Relaxed crystal structures

MnSb2O4 (P42/mbc), relaxed in r2SCAN+U:
{"group": "P4_2/mbc", "cell": {"a": 8.764, "c": 6.007}, "sites": [["Mn", "4d", 0, 0.5, 0.25], ["Sb", "8h", 0.1676, 0.18, 0], ["O", "8g", 0.18, 0.68, 0.25], ["O", "8h", 0.1438, 0.3998, 0]]}

MnSb2O6 (P321), relaxed in r2SCAN+U:
{"group": "P321", "cell": {"a": 8.841, "c": 4.737}, "sites": [["Mn", "3e", 0.6319, 0, 0], ["Sb", "1a", 0, 0, 0], ["Sb", "2d", "1/3", "2/3", 0.5066], ["Sb", "3f", 0.3046, 0, 0.5], ["O", "6g", 0.104, 0.8912, 0.7634], ["O", "6g", 0.4716, 0.589, 0.7289], ["O", "6g", 0.2248, 0.7794, 0.2816]]}

Sr2MnSbO6 (I4/m), relaxed in r2SCAN+U:
{"group": "I4/m", "cell": {"a": 5.458, "c": 8.385}, "sites": [["Sr", "4d", 0, 0.5, 0.25], ["Mn", "2a", 0, 0, 0], ["Sb", "2b", 0, 0, 0.5], ["O", "4e", 0, 0, 0.2665], ["O", "8h", 0.2915, 0.1999, 0]]}

MnSbO4 (Cmmm), relaxed in r2SCAN+U:
{"group": "Cmmm", "cell": {"a": 7.066, "b": 6.445, "c": 3.001}, "sites": [["Mn", "2a", 0, 0, 0], ["Sb", "2c", 0.5, 0, 0.5], ["O", "4g", 0.3164, 0, 0], ["O", "4j", 0, 0.1906, 0.5]]}

LaMnSbO6 (P312), relaxed in r2SCAN+U:
{"group": "P312", "cell": {"a": 5.13, "c": 5.225}, "sites": [["La", "1a", 0, 0, 0], ["Mn", "1d", "1/3", "2/3", 0.5], ["Sb", "1f", "2/3", "1/3", 0.5], ["O", "6l", 0.3683, 0.9894, 0.2926]]}

Mn8Sb16O33 (P1), relaxed in r2SCAN+U:
{"group": "P1", "cell": {"a": 9.021, "b": 8.483, "c": 12.052, "alpha": 90.06, "beta": 89.83, "gamma": 89.73}, "sites": [["Mn", "1a", 0, 0.5, 0.125], ["Mn", "1a", -0.0028, 0.5036, 0.3756], ["Mn", "1a", -0.0034, 0.5041, 0.6251], ["Mn", "1a", -0.001, 0.4998, 0.8756], ["Mn", "1a", 0.5066, 0.0035, 0.1286], ["Mn", "1a", 0.4981, 0.0011, 0.3745], ["Mn", "1a", 0.4977, 0.0015, 0.626], ["Mn", "1a", 0.505, 0.0031, 0.8723], ["Sb", "1a", 0.2008, 0.176, 0.0024], ["Sb", "1a", 0.8216, 0.8231, 0.9983], ["Sb", "1a", 0.6753, 0.3327, 0.0007], ["Sb", "1a", 0.3172, 0.7012, 0.0002], ["Sb", "1a", 0.8183, 0.1611, 0.2482], ["Sb", "1a", 0.178, 0.8477, 0.2518], ["Sb", "1a", 0.3161, 0.3496, 0.2562], ["Sb", "1a", 0.683, 0.6583, 0.2504], ["Sb", "1a", 0.1737, 0.1777, 0.5007], ["Sb", "1a", 0.8192, 0.8288, 0.4999], ["Sb", "1a", 0.6771, 0.3231, 0.5001], ["Sb", "1a", 0.3214, 0.6781, 0.5002], ["Sb", "1a", 0.8163, 0.1616, 0.7518], ["Sb", "1a", 0.1777, 0.8475, 0.7491], ["Sb", "1a", 0.314, 0.3479, 0.7465], ["Sb", "1a", 0.681, 0.6572, 0.7487], ["O", "1a", 0.1708, 0.6929, 0.1248], ["O", "1a", 0.8175, 0.3247, 0.1286], ["O", "1a", 0.3312, 0.1906, 0.1312], ["O", "1a", 0.6722, 0.8138, 0.1254], ["O", "1a", 0.1751, 0.6869, 0.3751], ["O", "1a", 0.8263, 0.3144, 0.3762], ["O", "1a", 0.3225, 0.1877, 0.3764], ["O", "1a", 0.6723, 0.8159, 0.3752], ["O", "1a", 0.1746, 0.6866, 0.626], ["O", "1a", 0.8253, 0.3146, 0.6242], ["O", "1a", 0.3227, 0.1888, 0.6243], ["O", "1a", 0.6728, 0.8173, 0.6257], ["O", "1a", 0.1698, 0.6939, 0.8766], ["O", "1a", 0.8173, 0.3244, 0.8721], ["O", "1a", 0.3242, 0.1847, 0.8689], ["O", "1a", 0.6666, 0.8095, 0.8756], ["O", "1a", 0.1437, 0.3949, 0.9998], ["O", "1a", 0.8576, 0.5951, 0.0008], ["O", "1a", 0.6371, 0.1064, 0.9998], ["O", "1a", 0.3443, 0.9322, 0.0011], ["O", "1a", 0.6039, 0.1462, 0.2529], ["O", "1a", 0.3924, 0.8612, 0.2479], ["O", "1a", 0.1031, 0.3608, 0.2507], ["O", "1a", 0.897, 0.6467, 0.2502], ["O", "1a", 0.1408, 0.4043, 0.5001], ["O", "1a", 0.8553, 0.6021, 0.5006], ["O", "1a", 0.6414, 0.0971, 0.5003], ["O", "1a", 0.355, 0.9045, 0.5005], ["O", "1a", 0.602, 0.147, 0.7483], ["O", "1a", 0.3919, 0.8608, 0.7523], ["O", "1a", 0.101, 0.3605, 0.7493], ["O", "1a", 0.8952, 0.6466, 0.7512], ["O", "1a", 0.0368, 0.0496, 0.0089]]}

Zn2Mn6Sb16O33 (P1), relaxed in r2SCAN+U:
{"group": "P1", "cell": {"a": 8.942, "b": 8.459, "c": 12.027, "alpha": 90.1, "beta": 89.73, "gamma": 89.83}, "sites": [["Mn", "1a", 0, 0.5, 0.125], ["Mn", "1a", 0.9973, 0.5029, 0.3752], ["Mn", "1a", 0.9963, 0.5037, 0.6278], ["Mn", "1a", 0.9979, 0.4993, 0.878], ["Zn", "1a", 0.5075, 0.0027, 0.1287], ["Mn", "1a", 0.4983, 0.0005, 0.3756], ["Mn", "1a", 0.4975, 0.001, 0.6272], ["Zn", "1a", 0.5048, 0.0016, 0.8747], ["Sb", "1a", 0.2044, 0.1737, 0.0048], ["Sb", "1a", 0.8197, 0.826, 0.9983], ["Sb", "1a", 0.6704, 0.3268, 0.0025], ["Sb", "1a", 0.3247, 0.6997, 0.0011], ["Sb", "1a", 0.8189, 0.1574, 0.2481], ["Sb", "1a", 0.1802, 0.8481, 0.251], ["Sb", "1a", 0.3191, 0.3488, 0.2574], ["Sb", "1a", 0.6805, 0.6597, 0.2496], ["Sb", "1a", 0.1726, 0.1778, 0.5023], ["Sb", "1a", 0.8204, 0.8268, 0.5007], ["Sb", "1a", 0.6761, 0.3241, 0.501], ["Sb", "1a", 0.3225, 0.6762, 0.5014], ["Sb", "1a", 0.8155, 0.1583, 0.7539], ["Sb", "1a", 0.1794, 0.8478, 0.7524], ["Sb", "1a", 0.3156, 0.346, 0.7492], ["Sb", "1a", 0.6772, 0.658, 0.7506], ["O", "1a", 0.1752, 0.6916, 0.125], ["O", "1a", 0.8174, 0.3203, 0.1279], ["O", "1a", 0.3368, 0.1897, 0.1325], ["O", "1a", 0.6708, 0.8185, 0.1265], ["O", "1a", 0.1781, 0.6859, 0.3743], ["O", "1a", 0.8246, 0.3133, 0.3756], ["O", "1a", 0.323, 0.1869, 0.3781], ["O", "1a", 0.6712, 0.814, 0.3768], ["O", "1a", 0.1766, 0.686, 0.6291], ["O", "1a", 0.8221, 0.3142, 0.6274], ["O", "1a", 0.3236, 0.1889, 0.6252], ["O", "1a", 0.6723, 0.8165, 0.6263], ["O", "1a", 0.173, 0.6931, 0.8791], ["O", "1a", 0.8163, 0.3201, 0.8752], ["O", "1a", 0.3254, 0.1799, 0.8696], ["O", "1a", 0.6621, 0.8115, 0.8769], ["O", "1a", 0.1453, 0.3923, 0.0005], ["O", "1a", 0.8548, 0.5966, 0.0024], ["O", "1a", 0.6318, 0.0992, 0.0008], ["O", "1a", 0.3555, 0.9311, 0.0025], ["O", "1a", 0.6026, 0.1404, 0.2498], ["O", "1a", 0.3968, 0.8643, 0.245], ["O", "1a", 0.1041, 0.3591, 0.2504], ["O", "1a", 0.8966, 0.6471, 0.2503], ["O", "1a", 0.1413, 0.4054, 0.5012], ["O", "1a", 0.8548, 0.5991, 0.5018], ["O", "1a", 0.6423, 0.097, 0.5014], ["O", "1a", 0.3538, 0.9037, 0.5018], ["O", "1a", 0.5992, 0.1409, 0.7543], ["O", "1a", 0.3957, 0.8628, 0.7571], ["O", "1a", 0.1005, 0.3586, 0.7513], ["O", "1a", 0.8936, 0.6467, 0.7539], ["O", "1a", 0.042, 0.0428, 0.0149]]}

Mn8Sb15AsO33 (Pm), relaxed in r2SCAN+U:
{"group": "Pm", "cell": {"a": 8.751, "b": 11.981, "c": 8.781, "beta": 90.19}, "sites": [["Mn", "2c", 0, 0.1244, 0], ["Mn", "2c", 0.0044, 0.3742, 0.0006], ["Mn", "2c", 0.4987, 0.1258, 0.4984], ["Mn", "2c", 0.4986, 0.3751, 0.4919], ["Sb", "1a", 0.1804, 0, 0.6678], ["Sb", "1a", 0.3202, 0, 0.1698], ["Sb", "1a", 0.6772, 0, 0.8328], ["Sb", "1a", 0.815, 0, 0.3266], ["Sb", "1b", 0.1899, 0.5, 0.6684], ["Sb", "1b", 0.6873, 0.5, 0.8135], ["Sb", "1b", 0.8289, 0.5, 0.3343], ["Sb", "2c", 0.1634, 0.2508, 0.3207], ["Sb", "2c", 0.3357, 0.2502, 0.8202], ["Sb", "2c", 0.6678, 0.2551, 0.1764], ["Sb", "2c", 0.8356, 0.2459, 0.6783], ["As", "1b", 0.3009, 0.5, 0.1832], ["O", "1a", 0.0998, 0, 0.144], ["O", "1a", 0.4006, 0, 0.6437], ["O", "1a", 0.5951, 0, 0.3538], ["O", "1a", 0.8977, 0, 0.8553], ["O", "1b", 0.1034, 0.5, 0.1495], ["O", "1b", 0.4102, 0.5, 0.6445], ["O", "1b", 0.5571, 0.5, 0.9749], ["O", "1b", 0.6106, 0.5, 0.3633], ["O", "1b", 0.9002, 0.5, 0.8593], ["O", "2c", 0.1427, 0.2491, 0.1014], ["O", "2c", 0.18, 0.1257, 0.819], ["O", "2c", 0.1828, 0.3751, 0.8208], ["O", "2c", 0.3079, 0.3834, 0.3226], ["O", "2c", 0.318, 0.1266, 0.3208], ["O", "2c", 0.3568, 0.252, 0.5998], ["O", "2c", 0.6421, 0.2498, 0.3962], ["O", "2c", 0.6791, 0.1248, 0.6797], ["O", "2c", 0.6797, 0.3719, 0.677], ["O", "2c", 0.8146, 0.1247, 0.1741], ["O", "2c", 0.8312, 0.3723, 0.1856], ["O", "2c", 0.8593, 0.2511, 0.8967]]}

Mn8Sb15AsO33 (Pm), relaxed in r2SCAN+U:
{"group": "Pm", "cell": {"a": 8.892, "b": 11.968, "c": 8.654, "beta": 89.96}, "sites": [["Mn", "2c", 0, 0.1244, 0], ["Mn", "2c", 0.0001, 0.3742, 0.0023], ["Mn", "2c", 0.5004, 0.1255, 0.5001], ["Mn", "2c", 0.4968, 0.3763, 0.4966], ["Sb", "1a", 0.1854, 0, 0.6647], ["Sb", "1a", 0.3179, 0, 0.1643], ["Sb", "1a", 0.6806, 0, 0.8374], ["Sb", "1a", 0.8168, 0, 0.3333], ["Sb", "1b", 0.178, 0.5, 0.6593], ["As", "1b", 0.7097, 0.5, 0.8061], ["Sb", "1b", 0.8211, 0.5, 0.3373], ["Sb", "2c", 0.1708, 0.25, 0.3219], ["Sb", "2c", 0.3288, 0.2524, 0.8237], ["Sb", "2c", 0.6716, 0.2538, 0.1794], ["Sb", "2c", 0.8312, 0.2494, 0.6771], ["Sb", "1b", 0.3183, 0.5, 0.1586], ["O", "1a", 0.1007, 0, 0.1451], ["O", "1a", 0.4025, 0, 0.6465], ["O", "1a", 0.6002, 0, 0.3566], ["O", "1a", 0.8974, 0, 0.8555], ["O", "1b", 0.0995, 0.5, 0.1404], ["O", "1b", 0.392, 0.5, 0.6324], ["O", "1b", 0.5932, 0.5, 0.9508], ["O", "1b", 0.6042, 0.5, 0.3551], ["O", "1b", 0.8968, 0.5, 0.8469], ["O", "2c", 0.1429, 0.249, 0.0995], ["O", "2c", 0.1794, 0.1253, 0.8186], ["O", "2c", 0.1748, 0.3752, 0.8154], ["O", "2c", 0.3204, 0.3748, 0.3157], ["O", "2c", 0.3215, 0.1249, 0.3192], ["O", "2c", 0.3595, 0.2506, 0.6015], ["O", "2c", 0.6446, 0.2516, 0.4033], ["O", "2c", 0.6783, 0.127, 0.6839], ["O", "2c", 0.6849, 0.3845, 0.682], ["O", "2c", 0.8185, 0.125, 0.1791], ["O", "2c", 0.8304, 0.3719, 0.1878], ["O", "2c", 0.8598, 0.2511, 0.8978]]}

Mn8Sb16O33 (P1), relaxed in r2SCAN+U:
{"group": "P1", "cell": {"a": 8.331, "b": 9.076, "c": 12.116, "alpha": 90.44, "beta": 89.71, "gamma": 91.01}, "sites": [["Mn", "1a", 0.175, 0.185, 0], ["Mn", "1a", 0.019, 0.5139, 0.3849], ["Mn", "1a", 0.0186, 0.5168, 0.6285], ["Mn", "1a", 0.02, 0.511, 0.872], ["Mn", "1a", 0.5144, 0.0227, 0.1191], ["Mn", "1a", 0.5217, 0.0115, 0.3747], ["Mn", "1a", 0.5202, 0.0138, 0.6241], ["Mn", "1a", 0.5121, 0.0281, 0.8757], ["Sb", "1a", 0.0209, 0.5057, 0.1237], ["Sb", "1a", 0.9042, 0.8814, -0.0031], ["Sb", "1a", 0.6801, 0.3583, -0.0005], ["Sb", "1a", 0.3687, 0.6879, -0.0044], ["Sb", "1a", 0.848, 0.1849, 0.2528], ["Sb", "1a", 0.2024, 0.8326, 0.2505], ["Sb", "1a", 0.3576, 0.3202, 0.2429], ["Sb", "1a", 0.6939, 0.7107, 0.2301], ["Sb", "1a", 0.1761, 0.205, 0.5029], ["Sb", "1a", 0.8647, 0.8295, 0.5003], ["Sb", "1a", 0.6797, 0.3231, 0.5022], ["Sb", "1a", 0.3644, 0.6958, 0.5017], ["Sb", "1a", 0.8505, 0.1922, 0.7521], ["Sb", "1a", 0.196, 0.835, 0.7546], ["Sb", "1a", 0.345, 0.3258, 0.7565], ["Sb", "1a", 0.7005, 0.7149, 0.7641], ["O", "1a", 0.2014, 0.6735, 0.1261], ["O", "1a", 0.8401, 0.3455, 0.1368], ["O", "1a", 0.3085, 0.1616, 0.1432], ["O", "1a", 0.7399, 0.8746, 0.1263], ["O", "1a", 0.2064, 0.6899, 0.3752], ["O", "1a", 0.8412, 0.3337, 0.3778], ["O", "1a", 0.3315, 0.1929, 0.3762], ["O", "1a", 0.7163, 0.8329, 0.3674], ["O", "1a", 0.2022, 0.696, 0.6236], ["O", "1a", 0.8407, 0.3345, 0.6232], ["O", "1a", 0.3413, 0.1949, 0.6197], ["O", "1a", 0.7065, 0.8374, 0.6252], ["O", "1a", 0.2164, 0.6768, 0.8706], ["O", "1a", 0.8237, 0.3488, 0.8675], ["O", "1a", 0.3096, 0.1669, 0.8598], ["O", "1a", 0.7321, 0.8787, 0.8757], ["O", "1a", 0.1526, 0.4163, 0.0112], ["O", "1a", 0.874, 0.5763, 0.0145], ["O", "1a", 0.6252, 0.1517, 0.0007], ["O", "1a", 0.3785, 0.8984, 0.0008], ["O", "1a", 0.6161, 0.1576, 0.2516], ["O", "1a", 0.4343, 0.8608, 0.2446], ["O", "1a", 0.1209, 0.394, 0.2452], ["O", "1a", 0.9282, 0.6384, 0.2407], ["O", "1a", 0.1687, 0.418, 0.5013], ["O", "1a", 0.8753, 0.6175, 0.5021], ["O", "1a", 0.6705, 0.1095, 0.4967], ["O", "1a", 0.3805, 0.9086, 0.4965], ["O", "1a", 0.6198, 0.1551, 0.7453], ["O", "1a", 0.4278, 0.8709, 0.7509], ["O", "1a", 0.1161, 0.3738, 0.7479], ["O", "1a", 0.9277, 0.6648, 0.7551], ["O", "1a", -0.0422, 0.086, 0.0092]]}

Mn8Sb16O33 (P1), relaxed in r2SCAN+U:
{"group": "P1", "cell": {"a": 8.541, "b": 8.856, "c": 12.052, "alpha": 89.21, "beta": 89.92, "gamma": 89.72}, "sites": [["Mn", "1a", 0, 0, 0], ["Mn", "1a", 0.0001, 0.0098, 0.752], ["Mn", "1a", 0.4905, 0.4914, 0.7604], ["Mn", "1a", 0.4993, 0.5004, 0.0063], ["Mn", "1a", 0.4976, 0.5067, 0.5065], ["Mn", "1a", 0.5025, 0.4997, 0.2539], ["Mn", "1a", 0.9865, 0.0074, 0.4996], ["Mn", "1a", 0.99, 0.0018, 0.2445], ["Sb", "1a", 0.122, 0.3441, 0.62], ["Sb", "1a", 0.1601, 0.3196, 0.1292], ["Sb", "1a", 0.1736, 0.6735, 0.3789], ["Sb", "1a", 0.173, 0.6755, 0.8762], ["Sb", "1a", 0.3107, 0.1785, 0.3894], ["Sb", "1a", 0.3285, 0.1706, 0.8828], ["Sb", "1a", 0.3374, 0.8234, 0.1264], ["Sb", "1a", 0.3417, 0.8234, 0.6235], ["Sb", "1a", 0.651, 0.1843, 0.6264], ["Sb", "1a", 0.6573, 0.1777, 0.1233], ["Sb", "1a", 0.673, 0.83, 0.879], ["Sb", "1a", 0.6748, 0.8364, 0.3783], ["Sb", "1a", 0.8377, 0.6712, 0.1286], ["Sb", "1a", 0.839, 0.6865, 0.6303], ["Sb", "1a", 0.8349, 0.3315, 0.8773], ["Sb", "1a", 0.8339, 0.3363, 0.3827], ["O", "1a", 0.086, 0.1273, 0.3819], ["O", "1a", 0.1006, 0.1413, 0.8747], ["O", "1a", 0.0995, 0.1193, 0.6084], ["O", "1a", 0.1433, 0.1018, 0.1276], ["O", "1a", 0.1787, 0.8199, 0.0032], ["O", "1a", 0.1808, 0.823, 0.5031], ["O", "1a", 0.1872, 0.8258, 0.7483], ["O", "1a", 0.1904, 0.8285, 0.2564], ["O", "1a", 0.289, 0.3417, 0.4993], ["O", "1a", 0.3133, 0.329, 0.0045], ["O", "1a", 0.3124, 0.3183, 0.2579], ["O", "1a", 0.3396, 0.3043, 0.7565], ["O", "1a", 0.3589, 0.6056, 0.1339], ["O", "1a", 0.3729, 0.6055, 0.6213], ["O", "1a", 0.3974, 0.6434, 0.8783], ["O", "1a", 0.401, 0.633, 0.389], ["O", "1a", 0.602, 0.3939, 0.3961], ["O", "1a", 0.6124, 0.369, 0.8832], ["O", "1a", 0.6182, 0.4039, 0.621], ["O", "1a", 0.6414, 0.3976, 0.1333], ["O", "1a", 0.6867, 0.6841, 0.2568], ["O", "1a", 0.6727, 0.6921, 0.7487], ["O", "1a", 0.6832, 0.6893, 0.5064], ["O", "1a", 0.6842, 0.6751, 0.0025], ["O", "1a", 0.7842, 0.164, 0.49], ["O", "1a", 0.7925, 0.1505, 0.2516], ["O", "1a", 0.8145, 0.1913, 0.7466], ["O", "1a", 0.8245, 0.1811, 0.0027], ["O", "1a", 0.8692, 0.9083, 0.6184], ["O", "1a", 0.8641, 0.8869, 0.1231], ["O", "1a", 0.8984, 0.8608, 0.8709], ["O", "1a", 0.9018, 0.872, 0.3866], ["O", "1a", 0.954, 0.415, 0.5164]]}
